Relaxed surfaces of TiNb3O4 (Pm-3n)

Miller indices refer to the conventional cell with roughly a = 8.4 Å. A slab's termination, or an adsorbate's site, needn't be the most stable one. Unless it was free, the lattice is the bulk crystal's, which may come from another functional.

A (100) slab (36 Nb, 48 O and 12 Ti atoms), relaxed in r2SCAN with the first 48 atoms held:
96
Lattice="8.3562 0 0 0 8.3562 0 0 0 29.4275" pbc="T T F"
O 2.092 2.054 5.79
O 6.264 2.054 5.79
O 2.092 6.302 5.79
O 6.264 6.302 5.79
Ti 2.088 0 6.225
Ti 6.269 0 6.225
Nb 0 2.082 6.181
Nb 4.178 2.08 6.2
Nb 2.073 4.178 6.173
Nb 6.283 4.178 6.173
Nb 0 6.274 6.181
Nb 4.178 6.277 6.2
Nb 0 0 8.13
Nb 4.178 0 8.133
Ti 0 4.178 8.095
Nb 4.178 4.178 8.122
O 2.088 0 8.196
O 6.269 0 8.196
O 0 2.118 8.2
O 4.178 2.094 8.229
O 2.064 4.178 8.196
O 6.293 4.178 8.196
O 0 6.238 8.2
O 4.178 6.262 8.229
Nb 2.094 0 10.318
Nb 6.262 0 10.318
Nb 0 2.094 10.318
O 2.113 2.088 10.318
Ti 4.178 2.089 10.318
O 6.243 2.088 10.318
Nb 2.089 4.178 10.318
Nb 6.267 4.178 10.318
Nb 0 6.262 10.318
O 2.113 6.268 10.318
Ti 4.178 6.267 10.318
O 6.243 6.268 10.318
Nb 0 0 12.412
O 2.088 0 12.431
Nb 4.178 0 12.407
O 6.268 0 12.431
O 0 2.113 12.406
O 4.178 2.09 12.383
Ti 0 4.178 12.407
O 2.065 4.178 12.408
Nb 4.178 4.178 12.402
O 6.291 4.178 12.408
O 0 6.243 12.406
O 4.178 6.266 12.383
Ti 2.092 0 14.517
Ti 6.264 0 14.517
Nb 0 2.088 14.517
O 2.09 2.066 14.474
Nb 4.178 2.082 14.516
O 6.266 2.066 14.474
Nb 2.086 4.178 14.517
Nb 6.27 4.178 14.517
Nb 0 6.268 14.517
O 2.09 6.29 14.474
Nb 4.178 6.274 14.516
O 6.266 6.29 14.474
Nb 4.178 0 16.536
Ti 0 4.178 16.545
Nb 0 0 16.554
O 2.089 0 16.556
O 6.267 0 16.556
O 0 2.115 16.585
O 4.178 2.089 16.605
O 2.067 4.178 16.584
Nb 4.178 4.178 16.556
O 6.29 4.178 16.584
O 0 6.241 16.585
O 4.178 6.267 16.605
O 2.112 2.088 18.605
O 6.245 2.088 18.605
O 2.112 6.268 18.605
O 6.245 6.268 18.605
Nb 2.086 0 18.731
Nb 6.271 0 18.731
Nb 0 2.079 18.748
Ti 4.178 2.099 18.738
Nb 2.109 4.178 18.749
Nb 6.248 4.178 18.749
Nb 0 6.277 18.748
Ti 4.178 6.257 18.738
Nb 4.178 0 20.639
Nb 0 0 20.672
O 4.178 2.087 20.708
Ti 0 4.178 20.673
Nb 4.178 4.178 20.661
O 4.178 6.269 20.708
O 2.089 0 20.758
O 6.267 0 20.758
O 0 2.105 20.753
O 2.069 4.178 20.753
O 6.288 4.178 20.753
O 0 6.251 20.753

A (100) slab with H added as an adsorbate (1 H, 36 Nb, 48 O and 12 Ti atoms), relaxed in r2SCAN with the first 48 atoms held:
97
Lattice="8.3562 0 0 0 8.3562 0 0 0 29.4275" pbc="T T F"
O 2.089 0 6.168
O 6.267 0 6.168
O 0 2.106 6.173
O 4.178 2.087 6.22
Ti 0 4.178 6.247
O 2.068 4.178 6.174
O 6.288 4.178 6.174
O 0 6.25 6.173
O 4.178 6.269 6.22
Nb 0 0 6.252
Nb 4.178 0 6.288
Nb 4.178 4.178 6.265
Nb 2.082 0 8.197
Nb 6.274 0 8.197
Nb 0 2.079 8.18
Ti 4.178 2.1 8.191
Nb 2.105 4.178 8.181
Nb 6.252 4.178 8.181
Nb 0 6.277 8.18
Ti 4.178 6.256 8.191
O 2.11 2.088 8.312
O 6.246 2.088 8.312
O 2.11 6.268 8.312
O 6.246 6.268 8.312
Nb 0 0 10.347
Nb 4.178 0 10.342
O 0 2.113 10.341
O 4.178 2.09 10.318
Ti 0 4.178 10.342
O 2.065 4.178 10.344
Nb 4.178 4.178 10.337
O 6.291 4.178 10.344
O 0 6.243 10.341
O 4.178 6.266 10.318
O 2.088 0 10.366
O 6.268 0 10.366
Ti 2.089 0 12.431
Ti 6.267 0 12.431
Nb 0 2.089 12.431
O 2.09 2.065 12.431
Nb 4.178 2.084 12.431
O 6.266 2.065 12.431
Nb 2.084 4.178 12.431
Nb 6.272 4.178 12.431
Nb 0 6.267 12.431
O 2.09 6.291 12.431
Nb 4.178 6.272 12.431
O 6.266 6.291 12.431
O 2.086 0.002 14.502
O 6.27 0.002 14.502
O 0 2.114 14.536
O 2.063 4.177 14.533
O 6.293 4.177 14.533
O 0 6.243 14.529
O 4.178 6.266 14.547
Nb 0 0 14.563
Nb 4.178 0 14.565
O 4.178 2.09 14.551
Ti 0 4.179 14.579
Nb 4.178 4.177 14.566
Nb 2.089 -0.001 16.598
Nb 6.267 -0.001 16.598
Nb 0 2.098 16.614
Ti 4.178 2.093 16.586
Nb 2.092 4.179 16.614
Nb 6.264 4.179 16.614
Nb 0 6.258 16.617
Ti 4.178 6.263 16.581
O 2.113 2.089 16.683
O 6.243 2.089 16.683
O 2.116 6.268 16.671
O 6.24 6.268 16.671
O 2.087 0 18.735
O 6.269 0 18.735
O 0 2.12 18.733
O 4.178 2.098 18.704
O 2.064 4.182 18.746
O 6.293 4.182 18.746
O 0 6.238 18.711
O 4.178 6.265 18.678
Nb 4.178 0.006 18.798
Nb 4.178 4.179 18.814
Nb 0 8.317 18.825
Ti 0 4.215 18.865
Ti 2.113 0 20.703
Ti 6.244 0 20.703
Nb 0 2.082 20.732
Nb 4.178 2.076 20.732
Nb 4.178 6.285 20.698
Nb 2.096 4.185 20.763
Nb 6.26 4.185 20.763
Nb 0 6.285 20.923
O 2.128 6.303 21.098
O 6.228 6.303 21.098
O 2.083 2.058 21.153
O 6.273 2.058 21.153
H 0 6.346 22.75

A (100) slab (36 Nb, 48 O and 12 Ti atoms), relaxed in r2SCAN with the first 48 atoms held:
96
Lattice="8.3562 0 0 0 8.3562 0 0 0 29.4275" pbc="T T F"
O 2.089 0 6.168
O 6.267 0 6.168
O 0 2.106 6.173
O 4.178 2.087 6.22
Ti 0 4.178 6.247
O 2.068 4.178 6.174
O 6.288 4.178 6.174
O 0 6.25 6.173
O 4.178 6.269 6.22
Nb 0 0 6.252
Nb 4.178 0 6.288
Nb 4.178 4.178 6.265
Nb 2.082 0 8.197
Nb 6.274 0 8.197
Nb 0 2.079 8.18
Ti 4.178 2.1 8.191
Nb 2.105 4.178 8.181
Nb 6.252 4.178 8.181
Nb 0 6.277 8.18
Ti 4.178 6.256 8.191
O 2.11 2.088 8.312
O 6.246 2.088 8.312
O 2.11 6.268 8.312
O 6.246 6.268 8.312
Nb 0 0 10.347
Nb 4.178 0 10.342
O 0 2.113 10.341
O 4.178 2.09 10.318
Ti 0 4.178 10.342
O 2.065 4.178 10.344
Nb 4.178 4.178 10.337
O 6.291 4.178 10.344
O 0 6.243 10.341
O 4.178 6.266 10.318
O 2.088 0 10.366
O 6.268 0 10.366
Ti 2.089 0 12.431
Ti 6.267 0 12.431
Nb 0 2.089 12.431
O 2.09 2.065 12.431
Nb 4.178 2.084 12.431
O 6.266 2.065 12.431
Nb 2.084 4.178 12.431
Nb 6.272 4.178 12.431
Nb 0 6.267 12.431
O 2.09 6.291 12.431
Nb 4.178 6.272 12.431
O 6.266 6.291 12.431
O 2.087 0 14.501
O 6.27 0 14.501
O 0 2.114 14.534
O 2.064 4.179 14.534
O 6.292 4.179 14.534
O 0 6.242 14.534
Nb 0 0 14.561
Nb 4.178 0 14.563
O 4.178 2.091 14.552
Ti 0 4.178 14.573
Nb 4.178 4.178 14.564
O 4.178 6.266 14.552
Nb 2.094 0 16.596
Nb 6.262 0 16.596
Nb 0 2.099 16.606
Ti 4.178 2.094 16.59
Nb 2.091 4.178 16.615
Nb 6.265 4.178 16.615
Nb 0 6.259 16.605
Ti 4.178 6.263 16.59
O 2.114 2.089 16.676
O 6.242 2.089 16.676
O 2.114 6.267 16.677
O 6.242 6.267 16.677
O 2.087 0.003 18.731
O 6.269 0.003 18.731
O 0 2.119 18.735
O 4.178 2.096 18.702
O 2.063 4.179 18.745
O 6.293 4.179 18.745
O 0 6.238 18.734
O 4.178 6.263 18.701
Nb 0 0.001 18.804
Nb 4.178 0.002 18.798
Ti 0 4.178 18.844
Nb 4.178 4.178 18.812
Nb 4.178 2.077 20.729
Nb 0 6.279 20.75
Nb 4.178 6.284 20.726
Ti 2.091 8.354 20.7
Ti 6.265 8.354 20.7
Nb 0 2.083 20.753
Nb 2.072 4.177 20.764
Nb 6.284 4.177 20.764
O 2.092 2.05 21.144
O 6.264 2.05 21.144
O 2.093 6.302 21.141
O 6.264 6.302 21.141
